Relaxed crystal structures

ZrBi2 (Pnma), relaxed in r2SCAN+rVV10:
{"group": "Pnma", "cell": {"a": 7.746, "b": 4.141, "c": 9.955}, "sites": [["Zr", "4c", 0.2585, 0.25, 0.1596], ["Bi", "4c", 0.8657, 0.25, 0.0481], ["Bi", "4c", 0.4394, 0.25, 0.8474]]}

ThBi2 (Pnma), relaxed in r2SCAN+rVV10:
{"group": "Pnma", "cell": {"a": 7.996, "b": 4.452, "c": 10.76}, "sites": [["Th", "4c", 0.2841, 0.25, 0.1521], ["Bi", "4c", 0.8801, 0.25, 0.0475], ["Bi", "4c", 0.412, 0.25, 0.8369]]}
